Relaxed structures from a DFT study of the reaction SiCl4(g) → SiCl3* + Cl* (dissociative adsorption) at two neighbouring atoms of a step's edge (bare C and bare C) on otherwise H-covered 4H-SiC(0001) with bilayer steps

They can include metastable forms and reference structures, such as a clean host or a free molecule. Learned potentials proposed many of the starting structures, and made any amorphous part.

A slab (C80H62Si80), relaxed in r2SCAN+rVV10 with the first 96 atoms held:
222
Lattice="12.2996 0 0 0 21.3035 0 0 0 25" pbc="T T F"
H 0 1.775 6
H 3.075 1.775 6
H 6.15 1.775 6
H 9.225 1.775 6
H 1.537 4.438 6
H 4.612 4.438 6
H 7.687 4.438 6
H 10.762 4.438 6
H 0 7.101 6
H 3.075 7.101 6
H 6.15 7.101 6
H 9.225 7.101 6
H 1.537 9.764 6
H 4.612 9.764 6
H 7.687 9.764 6
H 10.762 9.764 6
H 0 12.427 6
H 3.075 12.427 6
H 6.15 12.427 6
H 9.225 12.427 6
H 1.537 15.09 6
H 4.612 15.09 6
H 7.687 15.09 6
H 10.762 15.09 6
H 0 17.753 6
H 3.075 17.753 6
H 6.15 17.753 6
H 9.225 17.753 6
H 1.537 20.416 6
H 4.612 20.416 6
H 7.687 20.416 6
H 10.762 20.416 6
C 0 1.775 7.08
C 3.075 1.775 7.08
C 6.15 1.775 7.08
C 9.225 1.775 7.08
C 1.537 4.438 7.08
C 4.612 4.438 7.08
C 7.687 4.438 7.08
C 10.762 4.438 7.08
C 0 7.101 7.08
C 3.075 7.101 7.08
C 6.15 7.101 7.08
C 9.225 7.101 7.08
C 1.537 9.764 7.08
C 4.612 9.764 7.08
C 7.687 9.764 7.08
C 10.762 9.764 7.08
C 0 12.427 7.08
C 3.075 12.427 7.08
C 6.15 12.427 7.08
C 9.225 12.427 7.08
C 1.537 15.09 7.08
C 4.612 15.09 7.08
C 7.687 15.09 7.08
C 10.762 15.09 7.08
C 0 17.753 7.08
C 3.075 17.753 7.08
C 6.15 17.753 7.08
C 9.225 17.753 7.08
C 1.537 20.416 7.08
C 4.612 20.416 7.08
C 7.687 20.416 7.08
C 10.762 20.416 7.08
Si 0 0 7.707
Si 3.075 0 7.707
Si 6.15 0 7.707
Si 9.225 0 7.707
Si 1.537 2.663 7.707
Si 4.612 2.663 7.707
Si 7.687 2.663 7.707
Si 10.762 2.663 7.707
Si 0 5.326 7.707
Si 3.075 5.326 7.707
Si 6.15 5.326 7.707
Si 9.225 5.326 7.707
Si 1.537 7.989 7.707
Si 4.612 7.989 7.707
Si 7.687 7.989 7.707
Si 10.762 7.989 7.707
Si 0 10.652 7.707
Si 3.075 10.652 7.707
Si 6.15 10.652 7.707
Si 9.225 10.652 7.707
Si 1.537 13.315 7.707
Si 4.612 13.315 7.707
Si 7.687 13.315 7.707
Si 10.762 13.315 7.707
Si 0 15.978 7.707
Si 3.075 15.978 7.707
Si 6.15 15.978 7.707
Si 9.225 15.978 7.707
Si 1.537 18.641 7.707
Si 4.612 18.641 7.707
Si 7.687 18.641 7.707
Si 10.762 18.641 7.707
C 0 0.007 9.547
C 3.076 0.01 9.547
C 6.15 0.011 9.547
C 9.224 0.01 9.547
C 1.537 2.65 9.578
C 4.613 2.656 9.58
C 7.687 2.656 9.58
C 10.763 2.65 9.578
C 0 5.298 9.601
C 3.073 5.297 9.601
C 6.15 5.304 9.606
C 9.227 5.297 9.601
C 1.537 7.97 9.603
C 4.609 7.958 9.59
C 7.691 7.958 9.59
C 10.763 7.969 9.603
C 0 10.645 9.608
C 3.072 10.645 9.607
C 6.15 10.637 9.604
C 9.228 10.644 9.607
C 1.539 13.32 9.595
C 4.615 13.316 9.6
C 7.685 13.316 9.6
C 10.761 13.32 9.595
C 0 15.995 9.6
C 3.076 15.994 9.6
C 6.15 15.995 9.6
C 9.224 15.994 9.6
C 1.538 18.678 9.65
C 10.762 18.678 9.65
C 4.613 18.679 9.65
C 7.687 18.679 9.65
Si 0 1.756 10.172
Si 3.075 1.76 10.172
Si 6.15 1.762 10.173
Si 9.224 1.76 10.172
Si 1.536 4.401 10.23
Si 4.611 4.409 10.233
Si 7.688 4.409 10.233
Si 10.764 4.401 10.23
Si 0 7.068 10.235
Si 3.072 7.067 10.236
Si 6.15 7.087 10.232
Si 9.228 7.067 10.236
Si 1.537 9.746 10.246
Si 4.608 9.747 10.245
Si 7.691 9.747 10.245
Si 10.762 9.746 10.246
Si 0 12.431 10.206
Si 3.076 12.427 10.214
Si 6.15 12.414 10.219
Si 9.224 12.427 10.214
Si 1.538 15.1 10.214
Si 4.614 15.098 10.215
Si 7.686 15.098 10.216
Si 10.762 15.1 10.214
Si 0 17.772 10.245
Si 3.076 17.771 10.245
Si 6.15 17.771 10.245
Si 9.224 17.771 10.245
Si 1.539 20.498 10.257
Si 4.613 20.499 10.258
Si 7.687 20.499 10.258
Si 10.761 20.498 10.257
H 6.15 12.403 11.713
H 0 12.464 11.698
H 3.073 12.453 11.705
H 9.227 12.452 11.705
H 1.537 15.094 11.704
H 4.614 15.096 11.706
H 7.686 15.096 11.706
H 10.762 15.094 11.704
H 0 17.737 11.736
H 3.075 17.736 11.736
H 6.15 17.736 11.736
H 9.224 17.736 11.736
C 0 1.587 12.048
C 3.077 1.595 12.049
C 6.15 1.599 12.05
C 9.223 1.595 12.049
C 1.534 4.292 12.117
C 4.615 4.311 12.121
C 7.685 4.311 12.121
C 10.765 4.293 12.117
C 0 6.994 12.122
C 3.057 6.984 12.123
C 6.15 7.015 12.119
C 9.242 6.985 12.123
C 4.591 9.501 12.063
C 7.709 9.5 12.063
C 1.532 9.643 12.121
C 10.768 9.643 12.121
Si 1.54 0.522 12.347
Si 4.614 0.527 12.348
Si 7.686 0.527 12.348
Si 10.76 0.522 12.347
H 1.531 10.658 12.542
H 10.768 10.658 12.542
Si 0 3.36 12.721
Si 3.073 3.372 12.722
Si 6.15 3.377 12.723
Si 9.226 3.372 12.722
Si 1.527 6.082 12.739
Si 4.598 6.112 12.743
Si 7.702 6.112 12.744
Si 10.772 6.082 12.739
Si 0 8.772 12.754
Si 3.067 8.781 12.759
Si 9.232 8.781 12.759
Si 6.15 8.905 12.786
H 1.542 21.208 13.7
H 4.614 21.213 13.701
H 7.685 21.213 13.701
H 10.758 21.208 13.7
H 0 3.349 14.211
H 3.076 3.36 14.212
H 6.15 3.363 14.213
H 9.224 3.36 14.212
H 1.527 6.086 14.23
H 4.608 6.118 14.234
H 7.692 6.119 14.234
H 10.773 6.086 14.23
H 0 8.769 14.244
H 3.068 8.759 14.249
H 9.232 8.759 14.249
H 6.15 8.865 14.272

A slab (C80H62Si80, net moment 2 μB), relaxed in r2SCAN+rVV10 with the first 96 atoms held:
222
Lattice="12.2996 0 0 0 21.3035 0 0 0 25" pbc="T T F"
H 0 1.775 6
H 3.075 1.775 6
H 6.15 1.775 6
H 9.225 1.775 6
H 1.537 4.438 6
H 4.612 4.438 6
H 7.687 4.438 6
H 10.762 4.438 6
H 0 7.101 6
H 3.075 7.101 6
H 6.15 7.101 6
H 9.225 7.101 6
H 1.537 9.764 6
H 4.612 9.764 6
H 7.687 9.764 6
H 10.762 9.764 6
H 0 12.427 6
H 3.075 12.427 6
H 6.15 12.427 6
H 9.225 12.427 6
H 1.537 15.09 6
H 4.612 15.09 6
H 7.687 15.09 6
H 10.762 15.09 6
H 0 17.753 6
H 3.075 17.753 6
H 6.15 17.753 6
H 9.225 17.753 6
H 1.537 20.416 6
H 4.612 20.416 6
H 7.687 20.416 6
H 10.762 20.416 6
C 0 1.775 7.08
C 3.075 1.775 7.08
C 6.15 1.775 7.08
C 9.225 1.775 7.08
C 1.537 4.438 7.08
C 4.612 4.438 7.08
C 7.687 4.438 7.08
C 10.762 4.438 7.08
C 0 7.101 7.08
C 3.075 7.101 7.08
C 6.15 7.101 7.08
C 9.225 7.101 7.08
C 1.537 9.764 7.08
C 4.612 9.764 7.08
C 7.687 9.764 7.08
C 10.762 9.764 7.08
C 0 12.427 7.08
C 3.075 12.427 7.08
C 6.15 12.427 7.08
C 9.225 12.427 7.08
C 1.537 15.09 7.08
C 4.612 15.09 7.08
C 7.687 15.09 7.08
C 10.762 15.09 7.08
C 0 17.753 7.08
C 3.075 17.753 7.08
C 6.15 17.753 7.08
C 9.225 17.753 7.08
C 1.537 20.416 7.08
C 4.612 20.416 7.08
C 7.687 20.416 7.08
C 10.762 20.416 7.08
Si 0 0 7.707
Si 3.075 0 7.707
Si 6.15 0 7.707
Si 9.225 0 7.707
Si 1.537 2.663 7.707
Si 4.612 2.663 7.707
Si 7.687 2.663 7.707
Si 10.762 2.663 7.707
Si 0 5.326 7.707
Si 3.075 5.326 7.707
Si 6.15 5.326 7.707
Si 9.225 5.326 7.707
Si 1.537 7.989 7.707
Si 4.612 7.989 7.707
Si 7.687 7.989 7.707
Si 10.762 7.989 7.707
Si 0 10.652 7.707
Si 3.075 10.652 7.707
Si 6.15 10.652 7.707
Si 9.225 10.652 7.707
Si 1.537 13.315 7.707
Si 4.612 13.315 7.707
Si 7.687 13.315 7.707
Si 10.762 13.315 7.707
Si 0 15.978 7.707
Si 3.075 15.978 7.707
Si 6.15 15.978 7.707
Si 9.225 15.978 7.707
Si 1.537 18.641 7.707
Si 4.612 18.641 7.707
Si 7.687 18.641 7.707
Si 10.762 18.641 7.707
C 0 0.006 9.546
C 3.075 0.007 9.546
C 6.15 0.007 9.546
C 9.225 0.007 9.546
C 1.537 2.65 9.578
C 10.762 2.65 9.578
C 4.612 2.65 9.579
C 7.687 2.65 9.579
C 0 5.298 9.601
C 3.074 5.298 9.603
C 6.15 5.298 9.604
C 9.225 5.298 9.603
C 1.537 7.969 9.604
C 4.612 7.963 9.599
C 7.687 7.963 9.6
C 10.762 7.969 9.604
C 0 10.645 9.609
C 3.073 10.646 9.606
C 6.15 10.647 9.604
C 9.227 10.646 9.606
C 1.538 13.32 9.596
C 4.613 13.32 9.597
C 7.687 13.32 9.597
C 10.761 13.32 9.596
C 0 15.994 9.6
C 3.075 15.995 9.6
C 6.15 15.994 9.6
C 9.225 15.994 9.6
C 1.538 18.677 9.649
C 4.612 18.677 9.649
C 7.687 18.677 9.65
C 10.762 18.677 9.649
Si 0 1.756 10.172
Si 3.075 1.757 10.172
Si 6.15 1.757 10.172
Si 9.225 1.757 10.172
Si 1.537 4.4 10.231
Si 4.612 4.402 10.232
Si 7.688 4.402 10.232
Si 10.763 4.4 10.231
Si 0 7.066 10.235
Si 3.073 7.067 10.238
Si 6.15 7.068 10.241
Si 9.226 7.067 10.238
Si 1.537 9.745 10.244
Si 10.762 9.745 10.244
Si 4.612 9.754 10.231
Si 7.687 9.754 10.23
Si 0 12.43 10.207
Si 3.076 12.428 10.211
Si 6.15 12.427 10.216
Si 9.223 12.428 10.211
Si 1.538 15.101 10.214
Si 4.613 15.1 10.215
Si 7.687 15.1 10.215
Si 10.762 15.101 10.214
Si 0 17.771 10.244
Si 3.075 17.771 10.245
Si 6.15 17.771 10.245
Si 9.225 17.771 10.245
Si 1.538 20.496 10.257
Si 4.613 20.497 10.257
Si 7.687 20.497 10.257
Si 10.762 20.496 10.257
H 3.08 12.449 11.703
H 6.15 12.436 11.707
H 9.22 12.449 11.703
H 0 12.463 11.698
H 1.537 15.094 11.705
H 4.613 15.095 11.705
H 7.687 15.095 11.705
H 10.762 15.094 11.704
H 0 17.736 11.736
H 3.075 17.736 11.736
H 6.15 17.736 11.736
H 9.225 17.736 11.736
C 0 1.586 12.048
C 3.075 1.587 12.048
C 6.15 1.589 12.048
C 9.225 1.587 12.048
C 1.536 4.292 12.118
C 4.611 4.294 12.12
C 7.689 4.294 12.12
C 10.764 4.292 12.118
C 0 6.993 12.122
C 3.067 6.989 12.128
C 6.15 6.984 12.133
C 9.232 6.989 12.128
C 4.607 9.504 12.061
C 7.692 9.503 12.061
C 1.532 9.643 12.12
C 10.768 9.643 12.12
Si 1.538 0.518 12.347
Si 4.613 0.52 12.347
Si 7.687 0.52 12.347
Si 10.762 0.518 12.347
H 1.527 10.658 12.542
H 10.773 10.658 12.542
Si 0 3.36 12.72
Si 3.074 3.362 12.72
Si 6.15 3.364 12.721
Si 9.226 3.362 12.72
Si 1.531 6.082 12.739
Si 4.606 6.085 12.743
Si 7.694 6.085 12.743
Si 10.768 6.082 12.739
Si 0 8.77 12.751
Si 3.061 8.78 12.761
Si 6.15 8.792 12.772
Si 9.239 8.78 12.761
H 1.538 21.201 13.698
H 4.613 21.203 13.699
H 7.687 21.203 13.699
H 10.762 21.201 13.698
H 0 3.348 14.21
H 3.073 3.35 14.211
H 6.15 3.352 14.211
H 9.226 3.35 14.211
H 1.528 6.089 14.23
H 4.603 6.09 14.234
H 7.697 6.09 14.234
H 10.771 6.089 14.23
H 0 8.771 14.241
H 3.077 8.788 14.25
H 9.223 8.788 14.25
H 6.15 8.804 14.259

A slab (C80Cl4H62Si81, net moment 2 μB), relaxed in r2SCAN+rVV10 with the first 96 atoms held:
227
Lattice="12.2996 0 0 0 21.3035 0 0 0 25" pbc="T T F"
H 0 1.775 6
H 3.075 1.775 6
H 6.15 1.775 6
H 9.225 1.775 6
H 1.537 4.438 6
H 4.612 4.438 6
H 7.687 4.438 6
H 10.762 4.438 6
H 0 7.101 6
H 3.075 7.101 6
H 6.15 7.101 6
H 9.225 7.101 6
H 1.537 9.764 6
H 4.612 9.764 6
H 7.687 9.764 6
H 10.762 9.764 6
H 0 12.427 6
H 3.075 12.427 6
H 6.15 12.427 6
H 9.225 12.427 6
H 1.537 15.09 6
H 4.612 15.09 6
H 7.687 15.09 6
H 10.762 15.09 6
H 0 17.753 6
H 3.075 17.753 6
H 6.15 17.753 6
H 9.225 17.753 6
H 1.537 20.416 6
H 4.612 20.416 6
H 7.687 20.416 6
H 10.762 20.416 6
C 0 1.775 7.08
C 3.075 1.775 7.08
C 6.15 1.775 7.08
C 9.225 1.775 7.08
C 1.537 4.438 7.08
C 4.612 4.438 7.08
C 7.687 4.438 7.08
C 10.762 4.438 7.08
C 0 7.101 7.08
C 3.075 7.101 7.08
C 6.15 7.101 7.08
C 9.225 7.101 7.08
C 1.537 9.764 7.08
C 4.612 9.764 7.08
C 7.687 9.764 7.08
C 10.762 9.764 7.08
C 0 12.427 7.08
C 3.075 12.427 7.08
C 6.15 12.427 7.08
C 9.225 12.427 7.08
C 1.537 15.09 7.08
C 4.612 15.09 7.08
C 7.687 15.09 7.08
C 10.762 15.09 7.08
C 0 17.753 7.08
C 3.075 17.753 7.08
C 6.15 17.753 7.08
C 9.225 17.753 7.08
C 1.537 20.416 7.08
C 4.612 20.416 7.08
C 7.687 20.416 7.08
C 10.762 20.416 7.08
Si 0 0 7.707
Si 3.075 0 7.707
Si 6.15 0 7.707
Si 9.225 0 7.707
Si 1.537 2.663 7.707
Si 4.612 2.663 7.707
Si 7.687 2.663 7.707
Si 10.762 2.663 7.707
Si 0 5.326 7.707
Si 3.075 5.326 7.707
Si 6.15 5.326 7.707
Si 9.225 5.326 7.707
Si 1.537 7.989 7.707
Si 4.612 7.989 7.707
Si 7.687 7.989 7.707
Si 10.762 7.989 7.707
Si 0 10.652 7.707
Si 3.075 10.652 7.707
Si 6.15 10.652 7.707
Si 9.225 10.652 7.707
Si 1.537 13.315 7.707
Si 4.612 13.315 7.707
Si 7.687 13.315 7.707
Si 10.762 13.315 7.707
Si 0 15.978 7.707
Si 3.075 15.978 7.707
Si 6.15 15.978 7.707
Si 9.225 15.978 7.707
Si 1.537 18.641 7.707
Si 4.612 18.641 7.707
Si 7.687 18.641 7.707
Si 10.762 18.641 7.707
C 0 0.006 9.546
C 3.075 0.007 9.546
C 6.15 0.007 9.546
C 9.225 0.007 9.546
C 1.537 2.65 9.579
C 10.762 2.65 9.579
C 4.612 2.651 9.579
C 7.687 2.651 9.579
C 0 5.298 9.602
C 3.074 5.298 9.603
C 6.15 5.299 9.604
C 9.225 5.298 9.603
C 1.537 7.969 9.604
C 4.612 7.963 9.599
C 7.687 7.963 9.599
C 10.762 7.969 9.604
C 0 10.645 9.609
C 3.073 10.646 9.606
C 6.15 10.647 9.604
C 9.227 10.646 9.606
C 1.538 13.321 9.596
C 4.613 13.32 9.596
C 7.687 13.32 9.596
C 10.761 13.321 9.596
C 0 15.994 9.6
C 3.075 15.994 9.599
C 6.15 15.994 9.6
C 9.225 15.995 9.6
C 1.538 18.676 9.65
C 10.762 18.677 9.65
C 4.613 18.677 9.65
C 7.687 18.677 9.65
Si 0 1.756 10.172
Si 3.075 1.757 10.172
Si 6.15 1.757 10.172
Si 9.225 1.757 10.172
Si 1.537 4.401 10.231
Si 4.612 4.402 10.232
Si 7.688 4.402 10.232
Si 10.763 4.401 10.231
Si 0 7.067 10.235
Si 3.074 7.068 10.238
Si 6.15 7.069 10.242
Si 9.226 7.068 10.238
Si 1.537 9.746 10.244
Si 10.762 9.746 10.245
Si 4.612 9.754 10.231
Si 7.687 9.754 10.23
Si 0 12.43 10.206
Si 3.076 12.428 10.21
Si 6.15 12.428 10.214
Si 9.223 12.428 10.211
Si 1.538 15.1 10.214
Si 4.612 15.099 10.214
Si 7.688 15.099 10.215
Si 10.762 15.1 10.214
Si 0 17.771 10.245
Si 3.075 17.771 10.245
Si 6.15 17.77 10.245
Si 9.225 17.771 10.245
Si 1.538 20.496 10.257
Si 4.613 20.497 10.258
Si 7.687 20.497 10.257
Si 10.762 20.496 10.257
H 6.15 12.441 11.705
H 0 12.463 11.699
H 3.075 12.451 11.701
H 9.222 12.45 11.702
H 1.538 15.093 11.705
H 4.607 15.092 11.704
H 7.691 15.092 11.704
H 10.762 15.093 11.705
H 0 17.735 11.736
H 3.076 17.734 11.737
H 6.15 17.733 11.737
H 9.224 17.735 11.737
C 0 1.586 12.048
C 3.075 1.587 12.048
C 6.15 1.589 12.048
C 9.225 1.587 12.048
C 1.536 4.292 12.118
C 4.611 4.295 12.12
C 7.689 4.295 12.12
C 10.764 4.292 12.118
C 0 6.994 12.123
C 3.067 6.989 12.128
C 6.15 6.985 12.134
C 9.233 6.989 12.128
C 4.607 9.505 12.06
C 7.692 9.503 12.06
C 1.533 9.644 12.121
C 10.767 9.644 12.122
Si 1.538 0.518 12.347
Si 4.613 0.52 12.347
Si 7.687 0.52 12.347
Si 10.762 0.518 12.347
H 1.528 10.659 12.542
H 10.772 10.659 12.542
Si 0 3.36 12.72
Si 3.074 3.363 12.72
Si 6.15 3.365 12.721
Si 9.226 3.363 12.72
Si 1.531 6.082 12.739
Si 4.606 6.086 12.744
Si 7.693 6.086 12.744
Si 10.768 6.082 12.739
Si 0 8.771 12.752
Si 3.062 8.779 12.76
Si 6.15 8.794 12.773
Si 9.238 8.78 12.76
H 1.538 21.202 13.698
H 4.613 21.203 13.699
H 7.687 21.203 13.699
H 10.762 21.201 13.698
H 0 3.348 14.21
H 3.073 3.35 14.211
H 9.227 3.35 14.211
H 6.15 3.352 14.211
H 1.528 6.088 14.23
H 4.603 6.09 14.235
H 7.697 6.09 14.235
H 10.772 6.088 14.23
H 0.001 8.772 14.242
H 3.078 8.789 14.25
H 9.221 8.789 14.25
H 6.149 8.807 14.261
Cl 4.447 12.038 14.465
Cl 7.748 11.997 14.532
Cl 6.133 14.879 14.478
Si 6.095 12.98 15.167
Cl 6.052 12.988 17.186

A slab (C80Cl4H62Si81, net moment 2 μB), relaxed in r2SCAN+rVV10 with the first 96 atoms held:
227
Lattice="12.2996 0 0 0 21.3035 0 0 0 25" pbc="T T F"
H 0 1.775 6
H 3.075 1.775 6
H 6.15 1.775 6
H 9.225 1.775 6
H 1.537 4.438 6
H 4.612 4.438 6
H 7.687 4.438 6
H 10.762 4.438 6
H 0 7.101 6
H 3.075 7.101 6
H 6.15 7.101 6
H 9.225 7.101 6
H 1.537 9.764 6
H 4.612 9.764 6
H 7.687 9.764 6
H 10.762 9.764 6
H 0 12.427 6
H 3.075 12.427 6
H 6.15 12.427 6
H 9.225 12.427 6
H 1.537 15.09 6
H 4.612 15.09 6
H 7.687 15.09 6
H 10.762 15.09 6
H 0 17.753 6
H 3.075 17.753 6
H 6.15 17.753 6
H 9.225 17.753 6
H 1.537 20.416 6
H 4.612 20.416 6
H 7.687 20.416 6
H 10.762 20.416 6
C 0 1.775 7.08
C 3.075 1.775 7.08
C 6.15 1.775 7.08
C 9.225 1.775 7.08
C 1.537 4.438 7.08
C 4.612 4.438 7.08
C 7.687 4.438 7.08
C 10.762 4.438 7.08
C 0 7.101 7.08
C 3.075 7.101 7.08
C 6.15 7.101 7.08
C 9.225 7.101 7.08
C 1.537 9.764 7.08
C 4.612 9.764 7.08
C 7.687 9.764 7.08
C 10.762 9.764 7.08
C 0 12.427 7.08
C 3.075 12.427 7.08
C 6.15 12.427 7.08
C 9.225 12.427 7.08
C 1.537 15.09 7.08
C 4.612 15.09 7.08
C 7.687 15.09 7.08
C 10.762 15.09 7.08
C 0 17.753 7.08
C 3.075 17.753 7.08
C 6.15 17.753 7.08
C 9.225 17.753 7.08
C 1.537 20.416 7.08
C 4.612 20.416 7.08
C 7.687 20.416 7.08
C 10.762 20.416 7.08
Si 0 0 7.707
Si 3.075 0 7.707
Si 6.15 0 7.707
Si 9.225 0 7.707
Si 1.537 2.663 7.707
Si 4.612 2.663 7.707
Si 7.687 2.663 7.707
Si 10.762 2.663 7.707
Si 0 5.326 7.707
Si 3.075 5.326 7.707
Si 6.15 5.326 7.707
Si 9.225 5.326 7.707
Si 1.537 7.989 7.707
Si 4.612 7.989 7.707
Si 7.687 7.989 7.707
Si 10.762 7.989 7.707
Si 0 10.652 7.707
Si 3.075 10.652 7.707
Si 6.15 10.652 7.707
Si 9.225 10.652 7.707
Si 1.537 13.315 7.707
Si 4.612 13.315 7.707
Si 7.687 13.315 7.707
Si 10.762 13.315 7.707
Si 0 15.978 7.707
Si 3.075 15.978 7.707
Si 6.15 15.978 7.707
Si 9.225 15.978 7.707
Si 1.537 18.641 7.707
Si 4.612 18.641 7.707
Si 7.687 18.641 7.707
Si 10.762 18.641 7.707
C 0 0.006 9.546
C 3.075 0.007 9.546
C 6.15 0.007 9.546
C 9.225 0.007 9.546
C 1.537 2.65 9.578
C 10.762 2.65 9.579
C 4.612 2.651 9.579
C 7.687 2.651 9.579
C 0 5.298 9.602
C 3.074 5.298 9.603
C 6.15 5.298 9.604
C 9.225 5.298 9.603
C 1.537 7.969 9.604
C 4.612 7.962 9.599
C 7.687 7.963 9.599
C 10.762 7.97 9.604
C 0 10.645 9.609
C 3.073 10.646 9.606
C 6.15 10.647 9.603
C 9.227 10.646 9.606
C 1.539 13.32 9.596
C 4.614 13.319 9.597
C 7.687 13.319 9.597
C 10.762 13.321 9.595
C 0 15.994 9.6
C 3.075 15.994 9.6
C 6.15 15.994 9.6
C 9.225 15.994 9.6
C 1.538 18.677 9.649
C 4.613 18.677 9.65
C 7.687 18.677 9.65
C 10.762 18.677 9.649
Si 0 1.756 10.172
Si 3.075 1.757 10.172
Si 6.15 1.757 10.172
Si 9.225 1.757 10.172
Si 1.537 4.401 10.231
Si 4.612 4.402 10.232
Si 7.688 4.402 10.232
Si 10.762 4.401 10.231
Si 0 7.067 10.235
Si 3.074 7.067 10.238
Si 6.15 7.068 10.241
Si 9.226 7.068 10.239
Si 1.537 9.746 10.245
Si 10.762 9.746 10.245
Si 4.612 9.754 10.229
Si 7.687 9.754 10.231
Si 0 12.43 10.207
Si 3.077 12.428 10.211
Si 6.15 12.427 10.216
Si 9.224 12.428 10.208
Si 1.538 15.1 10.214
Si 4.613 15.099 10.215
Si 7.687 15.099 10.215
Si 10.762 15.1 10.214
Si 0 17.771 10.245
Si 3.075 17.771 10.245
Si 6.15 17.771 10.245
Si 9.225 17.771 10.245
Si 1.538 20.496 10.257
Si 4.613 20.497 10.257
Si 7.687 20.497 10.257
Si 10.762 20.496 10.257
H 3.08 12.449 11.703
H 6.152 12.438 11.706
H -0.001 12.464 11.699
H 9.229 12.451 11.698
H 1.538 15.093 11.705
H 4.613 15.092 11.706
H 7.688 15.092 11.706
H 10.762 15.092 11.705
H 0 17.736 11.736
H 3.075 17.736 11.736
H 6.15 17.736 11.737
H 9.225 17.736 11.736
C 0 1.586 12.048
C 3.075 1.587 12.048
C 6.15 1.589 12.048
C 9.225 1.587 12.048
C 1.536 4.292 12.118
C 4.611 4.294 12.12
C 7.689 4.294 12.12
C 10.763 4.292 12.118
C 0 6.994 12.123
C 3.067 6.988 12.128
C 6.149 6.983 12.132
C 9.232 6.99 12.129
C 4.606 9.503 12.058
C 7.69 9.505 12.061
C 1.532 9.643 12.122
C 10.766 9.644 12.122
Si 1.538 0.518 12.347
Si 4.612 0.52 12.347
Si 7.687 0.52 12.347
Si 10.762 0.518 12.347
H 1.528 10.658 12.544
H 10.772 10.659 12.544
Si 0 3.36 12.72
Si 3.073 3.362 12.72
Si 6.149 3.365 12.721
Si 9.226 3.362 12.721
Si 1.531 6.082 12.739
Si 4.606 6.085 12.743
Si 7.693 6.086 12.743
Si 10.767 6.082 12.739
Si -0.001 8.771 12.753
Si 3.061 8.779 12.761
Si 6.148 8.791 12.768
Si 9.236 8.781 12.763
H 1.538 21.201 13.698
H 4.613 21.203 13.698
H 7.687 21.203 13.698
H 10.762 21.201 13.698
H 0 3.348 14.21
H 3.073 3.35 14.211
H 9.227 3.349 14.211
H 6.149 3.351 14.211
H 1.528 6.088 14.23
H 4.603 6.091 14.234
H 7.695 6.092 14.235
H 10.771 6.088 14.23
H -0.001 8.771 14.243
H 3.08 8.787 14.25
H 6.148 8.8 14.255
H 9.218 8.788 14.252
Cl 8.042 12.218 14.403
Cl 4.76 11.929 14.547
Si 6.451 12.103 15.649
Cl 6.349 13.782 16.769
Cl 6.652 10.494 16.853
